Relaxed point defects in Ca3SbBO3 (P63/mmc)

Each is one defect in a periodic cell, named by the atoms that it adds and removes. Nearby atoms may have rearranged, and its site needn't be the most stable one. Unless it was free, the lattice is the bulk crystal's, which may come from another functional.

Ca in place of one Sb atom (B8Ca25O24Sb7, charge -3, atomic moments summing to 0.6 μB), relaxed in r2SCAN:
64
Lattice="10.2646 0 0 5.1323 8.8894 0 0 0 12.7817" pbc="T T T"
Ca 10.257 5.907 1.378
Ca 2.528 1.468 1.468
Ca 7.712 1.477 1.462
Ca 5.133 5.923 1.46
B 5.124 2.954 3.248
B 10.259 2.964 3.242
O 5.127 4.326 3.248
O 10.266 4.344 3.173
Ca 7.704 4.441 3.169
Ca 12.82 4.436 3.174
O 8.898 6.701 3.17
O 11.628 6.701 3.159
B 7.704 7.393 3.243
B 12.818 7.396 3.232
Ca 10.256 8.882 3.172
O 3.934 2.27 3.257
O 6.312 2.267 3.254
O 9.052 2.314 3.329
O 11.459 2.303 3.333
O 6.533 6.681 3.328
O 13.995 6.689 3.309
O 7.738 8.763 3.334
O 12.785 8.767 3.316
Ca 5.127 8.86 3.251
Ca 10.267 5.921 4.891
Ca 2.561 1.475 4.98
Ca 7.693 1.472 4.972
Ca 5.124 5.917 4.972
Sb 2.57 4.447 6.383
Sb 7.699 4.449 6.387
Sb 5.131 8.887 6.373
Sb 10.265 8.887 6.383
Ca 10.273 2.988 7.786
Ca 7.71 7.413 7.8
Ca 12.828 7.406 7.795
Ca 5.141 2.968 7.865
O 2.601 0.127 9.45
O 7.688 0.119 9.445
O 1.411 2.213 9.435
Ca 10.261 0.018 9.471
B 2.582 1.499 9.514
B 7.708 1.491 9.525
O 8.885 2.2 9.455
O 10.271 4.569 9.524
B 5.14 5.927 9.528
B 10.268 5.943 9.536
O 3.935 6.582 9.454
O 6.335 6.601 9.464
O 9.076 6.624 9.537
O 11.455 6.631 9.529
Ca 5.137 0.006 9.603
O 3.778 2.183 9.588
O 6.513 2.179 9.58
Ca 2.586 4.452 9.587
O 5.15 4.548 9.582
Ca 7.696 4.46 9.599
Ca 10.272 2.98 11.298
Ca 7.663 7.437 11.329
Ca 12.864 7.422 11.322
Ca 5.149 2.965 11.377
Ca 0.027 0.039 12.764
Sb 5.137 0.007 12.762
Sb 2.576 4.438 12.768
Sb 7.7 4.438 12.776

Ca in place of one Sb atom (B8Ca25O24Sb7, charge +2, atomic moments summing to 0.4 μB), loosely relaxed in r2SCAN:
64
Lattice="10.2646 0 0 5.1323 8.8894 0 0 0 12.7817" pbc="T T T"
Ca 12.869 7.421 1.262
Ca 2.675 1.539 1.457
Ca 7.661 1.753 1.532
Ca 5.341 5.767 1.531
Ca 10.113 5.832 1.513
O 11.492 2.291 3.103
O 7.7 8.797 3.101
Ca 0.069 0.038 3.203
Ca 5.137 0.012 3.247
O 3.983 2.27 3.19
O 9.118 2.269 3.219
B 10.298 2.97 3.2
Ca 2.578 4.432 3.238
O 6.558 6.713 3.224
O 11.705 6.717 3.174
O 14.099 6.791 3.151
B 7.733 7.424 3.201
O 12.852 8.816 3.152
O 6.359 2.325 3.299
B 5.156 2.981 3.276
O 10.282 4.342 3.258
O 5.128 4.352 3.292
O 8.934 6.76 3.257
Ca 7.749 4.471 3.391
B 12.885 7.44 3.615
Ca 7.737 1.425 4.999
Ca 2.591 1.49 4.951
Ca 5.104 5.99 4.996
Ca 10.36 5.976 5
Sb 0.084 0.046 6.363
Sb 5.105 0.044 6.352
Sb 2.595 4.393 6.36
Sb 7.734 4.465 6.436
Ca 12.858 7.423 7.601
Ca 5.168 2.983 7.765
Ca 10.289 2.973 7.793
Ca 7.722 7.422 7.788
O 7.736 0.129 9.416
O 3.98 6.633 9.414
O 11.467 6.621 9.362
Ca 0.044 0.024 9.49
Ca 5.14 0.051 9.47
B 7.734 1.5 9.523
O 6.544 2.188 9.548
Ca 2.615 4.422 9.463
Ca 7.712 4.451 9.545
O 5.167 4.573 9.548
O 10.292 4.565 9.54
B 5.167 5.946 9.521
B 10.283 5.936 9.471
O 9.098 6.626 9.538
O 2.586 0.119 9.619
B 2.593 1.495 9.6
O 1.397 2.176 9.625
O 3.783 2.183 9.565
O 8.932 2.168 9.614
O 6.344 6.651 9.612
Ca 12.798 7.388 10.959
Ca 5.182 2.988 11.266
Ca 10.285 3.056 11.27
Ca 7.791 7.378 11.269
Sb 12.878 4.555 12.749
Sb 10.378 8.873 12.743
Sb 7.734 4.46 12.778

Ca in place of one Sb atom (B8Ca25O24Sb7, charge -2, atomic moments summing to 1.4 μB), loosely relaxed in r2SCAN:
64
Lattice="10.2646 0 0 5.1323 8.8894 0 0 0 12.7817" pbc="T T T"
Ca 0.001 0 0.002
Ca 10.264 5.925 1.403
Ca 2.558 1.474 1.468
Ca 7.689 1.479 1.477
Ca 5.129 5.916 1.482
O 3.939 2.273 3.243
O 6.316 2.273 3.24
B 5.127 2.959 3.239
B 10.262 2.969 3.243
O 5.127 4.332 3.237
O 10.261 4.348 3.181
Ca 7.706 4.445 3.185
Ca 12.821 4.44 3.187
O 8.896 6.709 3.181
O 11.631 6.711 3.177
B 7.704 7.402 3.242
B 12.823 7.403 3.237
Ca 10.258 8.885 3.181
Ca 0.001 0.002 3.272
O 9.062 2.302 3.305
O 11.461 2.303 3.309
O 6.525 6.697 3.3
O 14.002 6.7 3.302
O 7.729 8.773 3.312
O 12.797 8.776 3.304
Ca 10.265 5.924 4.914
Ca 2.574 1.487 4.975
Ca 7.687 1.484 4.973
Ca 5.13 5.912 4.97
Sb 0.003 0.003 6.394
Sb 5.133 0.002 6.388
Sb 2.566 4.443 6.385
Sb 7.703 4.445 6.385
Ca 10.27 2.977 7.793
Ca 7.711 7.408 7.793
Ca 12.829 7.406 7.791
Ca 5.136 2.968 7.855
Ca 0.003 0 9.469
O 2.606 0.117 9.46
O 7.675 0.119 9.453
B 2.577 1.489 9.529
B 7.699 1.491 9.524
O 1.396 2.191 9.463
O 8.876 2.198 9.465
O 10.277 4.56 9.527
B 5.139 5.924 9.523
B 10.274 5.933 9.526
O 3.938 6.587 9.457
O 6.338 6.593 9.461
O 9.083 6.615 9.523
O 11.46 6.622 9.522
Ca 5.143 0.009 9.587
O 3.767 2.183 9.591
O 6.505 2.181 9.587
Ca 7.693 4.449 9.582
Ca 2.58 4.452 9.586
O 5.143 4.545 9.587
Ca 10.273 2.981 11.287
Ca 7.715 7.411 11.289
Ca 12.845 7.418 11.301
Ca 5.135 2.968 11.362
Sb 5.134 0.001 12.778
Sb 2.568 4.445 12.778
Sb 7.701 4.445 12.773

B in place of one O atom (B9Ca24O23Sb8, charge +1), relaxed in r2SCAN:
64
Lattice="10.2646 0 0 5.1323 8.8894 0 0 0 12.7817" pbc="T T T"
Sb 5.124 0.152 0.025
Sb 8.064 4.443 0.111
Sb 12.464 4.468 0.111
B 10.294 3.766 1.163
Ca 2.461 1.491 1.462
Ca 7.795 1.473 1.456
Ca 5.123 5.949 1.532
Ca 10.254 6.338 1.499
B 10.273 2.856 2.558
O 9.073 2.397 3.145
O 3.936 2.287 3.231
O 6.325 2.284 3.229
O 11.46 2.4 3.171
B 5.131 2.968 3.218
O 5.135 4.343 3.189
Ca 2.575 4.429 3.226
Ca 7.685 4.421 3.223
Ca 5.132 0.166 3.288
O 6.494 6.722 3.256
O 8.879 6.68 3.339
O 11.62 6.7 3.338
O 14.006 6.702 3.259
B 7.695 7.396 3.288
B 12.816 7.394 3.289
Ca 5.123 8.83 3.255
O 7.707 8.772 3.252
O 12.827 8.771 3.252
Ca 7.782 1.53 4.946
Ca 2.486 1.532 4.958
Ca 5.126 5.908 5.013
Ca 10.261 6.114 5.15
Sb 5.13 0.088 6.432
Sb 7.715 4.46 6.417
Sb 12.814 4.464 6.418
Sb 5.137 8.865 6.425
Ca 10.274 2.934 7.836
Ca 5.13 2.995 7.888
Ca 7.696 7.414 7.861
Ca 12.834 7.41 7.858
O 2.611 0.096 9.608
O 7.654 0.101 9.604
B 2.585 1.47 9.599
B 7.69 1.474 9.598
O 1.383 2.131 9.568
O 8.895 2.129 9.569
O 3.759 2.187 9.634
O 6.52 2.198 9.633
Ca 7.76 4.433 9.624
Ca 12.776 4.434 9.613
O 10.268 4.523 9.599
B 10.268 5.9 9.603
O 3.94 6.613 9.63
O 6.332 6.607 9.635
O 9.077 6.589 9.606
O 11.457 6.59 9.603
Ca 5.135 8.845 9.585
Ca 10.264 8.876 9.589
O 5.129 4.558 9.743
B 5.134 5.932 9.67
Ca 10.275 2.804 11.322
Ca 5.133 2.919 11.343
Ca 12.799 7.429 11.35
Ca 7.73 7.427 11.351
Sb 5.128 8.692 12.778

B in place of one O atom (B9Ca24O23Sb8, charge +3), loosely relaxed in r2SCAN:
64
Lattice="10.2646 0 0 5.1323 8.8894 0 0 0 12.7817" pbc="T T T"
Sb 5.131 0.156 0.042
Sb 5.144 8.834 0.047
Sb 8.149 4.363 0.136
Sb 12.371 4.402 0.15
B 10.249 3.7 1.042
Ca 2.568 1.421 1.52
Ca 7.692 1.42 1.524
Ca 10.263 6.386 1.513
Ca 5.121 5.972 1.556
B 10.258 2.828 2.578
O 9.064 2.45 3.143
O 11.451 2.436 3.138
O 5.128 4.331 3.184
O 6.501 6.702 3.241
O 14.007 6.692 3.242
O 3.933 2.274 3.28
O 6.32 2.273 3.278
B 5.127 2.954 3.25
Ca 2.676 4.421 3.286
Ca 7.58 4.425 3.286
O 8.884 6.63 3.327
O 11.622 6.66 3.331
B 7.709 7.367 3.295
B 12.81 7.375 3.299
O 7.725 8.745 3.288
Ca 5.132 8.807 3.29
O 12.814 8.754 3.29
Ca 5.13 0.151 3.384
Ca 2.498 1.509 5.023
Ca 7.763 1.513 5.022
Ca 5.127 5.928 5.061
Ca 10.257 6.111 5.198
Sb 5.132 0.085 6.442
Sb 7.705 4.475 6.411
Sb 12.822 4.472 6.421
Sb 5.133 8.865 6.397
Ca 10.268 2.951 7.756
Ca 7.698 7.42 7.849
Ca 12.835 7.42 7.847
Ca 5.136 3.008 7.869
O 1.385 2.135 9.491
O 8.885 2.142 9.497
O 10.274 4.532 9.546
Ca 5.134 8.845 9.547
O 2.629 0.112 9.589
O 7.661 0.108 9.591
B 2.59 1.484 9.559
B 7.686 1.48 9.562
O 3.751 2.217 9.625
O 6.518 2.202 9.624
Ca 7.75 4.462 9.567
Ca 12.788 4.469 9.571
B 10.269 5.909 9.585
O 9.077 6.593 9.607
O 11.457 6.601 9.603
Ca 10.272 8.874 9.562
B 5.138 5.945 9.701
O 3.937 6.616 9.674
O 6.328 6.636 9.672
O 5.151 4.572 9.769
Ca 10.274 2.816 11.132
Ca 5.136 2.896 11.302
Ca 7.756 7.47 11.316
Ca 12.781 7.467 11.318

B in place of one O atom (B9Ca24O23Sb8, charge -1), loosely relaxed in r2SCAN:
64
Lattice="10.2646 0 0 5.1323 8.8894 0 0 0 12.7817" pbc="T T T"
Sb 5.094 8.761 0.001
Sb 12.78 4.421 0.098
B 10.742 3.673 1.293
Ca 10.189 6.105 1.314
Ca 7.858 1.559 1.378
Ca 2.445 1.471 1.483
Ca 5.098 5.918 1.458
B 10.487 2.759 2.654
O 9.132 2.457 3.08
Ca 7.694 4.385 3.097
Ca 5.207 0.098 3.159
O 3.958 2.273 3.208
O 6.346 2.261 3.159
B 5.151 2.953 3.19
O 5.161 4.326 3.217
Ca 2.594 4.4 3.212
O 8.851 6.465 3.232
O 6.482 6.751 3.237
B 7.746 7.304 3.232
B 12.814 7.407 3.238
O 7.903 8.664 3.225
Ca 5.149 8.806 3.236
O 12.902 8.786 3.192
O 13.968 6.657 3.269
O 11.581 6.787 3.254
O 1.182 2.009 3.376
Ca 7.838 1.554 4.866
Ca 2.588 1.405 4.97
Ca 5.135 5.89 4.97
Ca 10.262 6.034 5.019
Sb 5.181 0.025 6.399
Sb 12.778 4.442 6.403
Sb 7.716 4.452 6.376
Sb 15.378 8.859 6.442
Ca 5.104 2.975 7.837
Ca 10.235 2.967 7.894
Ca 7.664 7.424 7.856
Ca 12.826 7.419 7.871
O 5.085 4.553 9.544
Ca 5.102 0.012 9.605
O 2.53 0.122 9.594
O 7.678 0.119 9.612
Ca 10.234 0.053 9.646
B 2.524 1.498 9.603
B 7.67 1.496 9.602
O 1.335 2.185 9.633
O 3.715 2.184 9.575
O 6.474 2.174 9.569
O 8.855 2.188 9.621
Ca 7.664 4.442 9.616
Ca 12.771 4.43 9.633
O 10.232 4.569 9.631
B 5.091 5.928 9.581
B 10.233 5.942 9.607
O 3.894 6.604 9.628
O 6.28 6.617 9.551
O 9.044 6.635 9.585
O 11.424 6.629 9.602
Ca 5.097 2.977 11.34
Ca 7.633 7.408 11.339
Ca 12.808 7.419 11.369
Ca 10.205 3.043 11.549
Sb 7.486 4.516 12.718
Sb 5.125 0.083 12.751

B in place of one O atom (B9Ca24O23Sb8, charge -3), relaxed in r2SCAN:
64
Lattice="10.2646 0 0 5.1323 8.8894 0 0 0 12.7817" pbc="T T T"
Sb 5.128 8.825 0.014
Ca 10.257 6.056 1.259
Ca 2.335 1.593 1.483
Ca 7.933 1.605 1.483
Ca 5.128 5.921 1.454
B 10.238 3.664 1.724
B 10.251 2.629 2.95
Ca 7.89 4.336 3.042
Ca 12.61 4.339 3.037
Ca 5.135 0.09 3.068
O 3.934 2.27 3.15
B 5.128 2.962 3.142
O 5.135 4.325 3.149
O 6.317 2.26 3.154
O 8.875 6.576 3.19
O 11.623 6.594 3.184
O 14.008 6.73 3.246
O 6.493 6.754 3.249
B 7.731 7.349 3.211
B 12.781 7.347 3.214
O 7.839 8.716 3.2
O 12.701 8.715 3.219
Ca 5.114 8.802 3.321
O 1.173 2.015 3.463
O 9.078 2.013 3.482
Ca 5.122 5.818 4.888
Ca 10.253 5.943 4.922
Ca 2.605 1.426 4.971
Ca 7.644 1.427 4.985
Sb 7.722 4.439 6.368
Sb 12.792 4.441 6.364
Sb 10.262 8.849 6.399
Sb 5.132 8.837 6.476
Ca 5.135 2.999 7.807
Ca 10.268 2.99 7.914
Ca 7.671 7.411 7.856
Ca 12.863 7.41 7.856
O 5.135 4.588 9.438
O 3.763 2.192 9.516
O 6.507 2.189 9.519
B 5.135 5.959 9.528
O 3.946 6.648 9.548
Ca 5.134 0.032 9.601
O 2.574 0.134 9.58
O 7.705 0.137 9.581
B 2.569 1.511 9.57
B 7.705 1.514 9.572
O 1.383 2.195 9.605
O 8.887 2.203 9.606
Ca 7.729 4.447 9.624
Ca 12.809 4.44 9.618
O 10.273 4.588 9.644
B 10.269 5.959 9.6
O 6.323 6.651 9.553
O 9.08 6.65 9.574
O 11.455 6.656 9.576
Ca 10.269 0.108 9.666
Ca 5.138 3.04 11.302
Ca 7.664 7.42 11.35
Ca 12.873 7.426 11.344
Ca 10.261 3.174 11.824
Sb 5.128 0.109 12.728
Sb 2.783 4.576 12.66
Sb 7.476 4.59 12.656

B in place of one O atom (B9Ca24O23Sb8, charge +2, atomic moments summing to 0.4 μB), loosely relaxed in r2SCAN:
64
Lattice="10.2646 0 0 5.1323 8.8894 0 0 0 12.7817" pbc="T T T"
Sb 5.126 0.151 0.032
Sb 5.132 8.778 0.03
Sb 8.089 4.41 0.118
Sb 12.44 4.443 0.125
B 10.27 3.771 1.111
Ca 2.535 1.444 1.482
Ca 7.722 1.44 1.478
Ca 5.125 5.955 1.532
Ca 10.255 6.351 1.496
B 10.266 2.848 2.568
O 9.071 2.422 3.124
O 11.455 2.423 3.135
B 5.129 2.957 3.234
O 5.128 4.335 3.185
Ca 7.608 4.431 3.249
O 6.501 6.707 3.245
O 14.01 6.702 3.246
Ca 5.13 0.147 3.333
O 3.935 2.277 3.255
O 6.323 2.277 3.253
Ca 2.649 4.433 3.257
O 8.886 6.656 3.33
O 11.624 6.666 3.332
B 7.703 7.38 3.289
B 12.812 7.381 3.29
Ca 5.127 8.814 3.266
O 7.713 8.758 3.267
O 12.81 8.759 3.268
Ca 2.489 1.519 4.989
Ca 7.773 1.521 4.985
Ca 5.128 5.923 5.037
Ca 10.258 6.11 5.175
Sb 5.131 0.09 6.446
Sb 7.712 4.465 6.413
Sb 12.818 4.463 6.417
Sb 5.134 8.867 6.406
Ca 10.269 2.942 7.802
Ca 5.135 3.002 7.884
Ca 7.693 7.416 7.859
Ca 12.842 7.415 7.857
O 1.379 2.131 9.539
O 8.89 2.141 9.541
O 2.622 0.105 9.603
O 7.667 0.104 9.603
B 2.585 1.478 9.586
B 7.691 1.477 9.586
O 3.751 2.206 9.636
O 6.517 2.192 9.633
Ca 7.753 4.446 9.593
O 10.273 4.527 9.582
Ca 12.784 4.451 9.594
B 10.268 5.904 9.598
O 9.075 6.59 9.607
O 11.455 6.599 9.604
Ca 5.134 8.845 9.564
Ca 10.269 8.873 9.574
B 5.137 5.937 9.687
O 3.936 6.607 9.655
O 6.327 6.626 9.654
O 5.149 4.563 9.758
Ca 10.271 2.819 11.245
Ca 5.137 2.914 11.327
Ca 7.739 7.443 11.338
Ca 12.795 7.443 11.337

B in place of one O atom (B9Ca24O23Sb8, charge -2, atomic moments summing to 0.4 μB), loosely relaxed in r2SCAN:
64
Lattice="10.2646 0 0 5.1323 8.8894 0 0 0 12.7817" pbc="T T T"
Sb 5.124 8.813 0.013
Ca 10.251 6.096 1.265
Ca 2.365 1.556 1.47
Ca 7.883 1.551 1.46
Ca 5.132 5.911 1.461
B 10.277 3.689 1.653
B 10.262 2.654 2.892
Ca 5.132 0.087 3.122
Ca 7.853 4.351 3.076
Ca 12.667 4.372 3.079
O 3.93 2.274 3.151
O 6.314 2.252 3.153
B 5.128 2.958 3.151
O 5.143 4.323 3.17
O 8.872 6.579 3.195
O 11.613 6.62 3.187
B 12.786 7.35 3.214
B 7.726 7.351 3.213
O 7.825 8.719 3.195
O 12.734 8.722 3.203
O 6.491 6.748 3.252
O 13.998 6.705 3.25
Ca 5.111 8.8 3.31
O 9.061 2.088 3.4
O 11.439 2.054 3.413
Ca 5.127 5.839 4.917
Ca 10.253 5.971 4.948
Ca 2.588 1.434 4.967
Ca 7.67 1.44 4.972
Sb 7.729 4.441 6.371
Sb 12.791 4.441 6.366
Sb 10.262 8.866 6.39
Sb 5.131 8.85 6.465
Ca 5.135 2.985 7.812
Ca 10.265 2.984 7.907
Ca 7.676 7.419 7.859
Ca 12.855 7.418 7.856
O 3.755 2.19 9.533
O 6.513 2.187 9.536
O 5.137 4.576 9.461
B 5.134 5.948 9.54
Ca 5.134 0.027 9.587
O 2.561 0.134 9.596
O 7.715 0.135 9.594
B 2.559 1.512 9.592
B 7.711 1.512 9.591
O 1.374 2.201 9.637
O 8.894 2.205 9.634
Ca 7.713 4.45 9.599
Ca 12.821 4.449 9.602
O 10.27 4.584 9.643
B 10.267 5.956 9.604
O 3.942 6.632 9.558
O 6.323 6.637 9.568
O 9.077 6.647 9.584
O 11.453 6.652 9.583
Ca 10.265 0.086 9.656
Ca 5.137 3.023 11.303
Ca 7.66 7.417 11.346
Ca 12.871 7.419 11.34
Ca 10.269 3.125 11.678
Sb 5.129 0.117 12.734
Sb 2.74 4.541 12.702
Sb 7.52 4.544 12.703

B in place of one Sb atom (B9Ca24O24Sb7, charge -2), loosely relaxed in r2SCAN:
64
Lattice="10.2646 0 0 5.1323 8.8894 0 0 0 12.7817" pbc="T T T"
Ca 2.375 1.372 1.295
Ca 7.887 1.375 1.297
Ca 5.134 6.141 1.299
Ca 10.256 5.918 1.399
Ca 15.392 8.885 2.979
Ca 5.128 0.063 3.137
O 3.934 2.27 3.15
Ca 2.622 4.408 3.122
Ca 7.637 4.408 3.128
O 11.634 6.718 3.147
O 6.319 2.27 3.159
O 9.07 2.276 3.161
O 11.454 2.272 3.159
B 5.126 2.961 3.151
B 10.263 2.959 3.156
O 5.129 4.339 3.16
O 10.262 4.332 3.157
O 6.505 6.717 3.164
O 8.878 6.709 3.157
O 14.01 6.709 3.163
B 7.695 7.405 3.156
B 12.824 7.404 3.156
O 7.702 8.78 3.158
O 12.82 8.779 3.159
Ca 2.546 1.46 4.88
Ca 7.717 1.463 4.889
Ca 5.128 5.95 4.89
Ca 10.262 5.928 4.883
Sb 0.003 0.003 6.38
Sb 5.134 0.002 6.398
Sb 2.573 4.446 6.396
Sb 7.699 4.449 6.371
Ca 10.269 2.937 7.88
Ca 5.137 2.972 7.88
Ca 7.679 7.429 7.881
Ca 12.867 7.426 7.884
O 2.582 0.115 9.607
O 7.694 0.114 9.608
B 2.577 1.489 9.612
B 7.706 1.489 9.611
O 1.39 2.183 9.605
O 3.766 2.175 9.615
O 6.521 2.184 9.608
O 8.897 2.174 9.606
Ca 7.765 4.482 9.643
Ca 12.783 4.485 9.643
O 5.144 4.558 9.608
O 10.273 4.554 9.603
B 5.136 5.932 9.61
B 10.272 5.932 9.612
O 3.945 6.619 9.608
O 6.329 6.616 9.607
O 9.08 6.623 9.604
O 11.464 6.622 9.609
Ca 10.268 8.831 9.646
Ca 0.008 0.005 9.785
Ca 5.144 2.973 11.369
Ca 10.271 2.754 11.472
Ca 7.517 7.521 11.471
Ca 13.022 7.52 11.469
B 0.001 0.002 12.775
Sb 5.137 0.001 12.765
Sb 2.568 4.447 12.775
Sb 7.698 4.442 12.771

B in place of one Sb atom (B9Ca24O24Sb7, charge -1, atomic moments summing to 0.3 μB), loosely relaxed in r2SCAN:
64
Lattice="10.2646 0 0 5.1323 8.8894 0 0 0 12.7817" pbc="T T T"
Sb 5.136 0.002 0.003
Ca 2.406 1.399 1.357
Ca 7.837 1.449 1.352
Ca 10.262 5.923 1.424
Ca 5.167 6.052 1.352
Ca 5.133 8.888 3.048
Ca 5.134 0.046 3.145
O 3.935 2.271 3.125
O 6.321 2.269 3.134
B 5.129 2.961 3.128
O 5.129 4.339 3.138
Ca 2.608 4.422 3.149
Ca 7.661 4.424 3.15
O 14.025 6.72 3.141
B 12.835 7.41 3.149
O 12.841 8.785 3.135
O 9.07 2.295 3.182
O 11.452 2.276 3.17
B 10.266 2.971 3.175
O 10.273 4.344 3.173
O 6.518 6.709 3.18
O 8.895 6.722 3.171
O 11.645 6.728 3.165
B 7.704 7.404 3.172
O 7.697 8.779 3.162
Ca 2.554 1.473 4.893
Ca 7.709 1.474 4.896
Ca 5.13 5.938 4.899
Ca 10.27 5.932 4.908
Sb 0.002 0.001 6.378
Sb 2.567 4.447 6.381
Sb 7.699 4.447 6.383
Sb 10.264 8.887 6.382
Ca 5.135 2.962 7.855
Ca 10.265 2.95 7.87
Ca 7.69 7.419 7.868
Ca 12.85 7.422 7.868
O 2.56 0.106 9.629
O 7.705 0.113 9.604
B 2.566 1.482 9.615
B 7.698 1.488 9.596
O 1.377 2.172 9.623
O 3.756 2.166 9.596
O 6.506 2.17 9.594
O 8.882 2.184 9.591
O 5.13 4.549 9.593
Ca 7.74 4.466 9.615
Ca 12.794 4.469 9.636
O 10.272 4.554 9.627
B 5.135 5.922 9.592
B 10.271 5.932 9.636
O 3.949 6.617 9.596
O 6.332 6.598 9.587
O 9.078 6.622 9.63
O 11.465 6.621 9.634
Ca 10.266 8.846 9.628
Ca 0.005 0.007 9.718
Ca 5.135 2.966 11.345
Ca 10.242 2.84 11.42
Ca 7.569 7.449 11.422
Ca 12.987 7.492 11.412
B 0 0 12.775
Sb 2.572 4.447 12.772
Sb 7.695 4.446 12.77
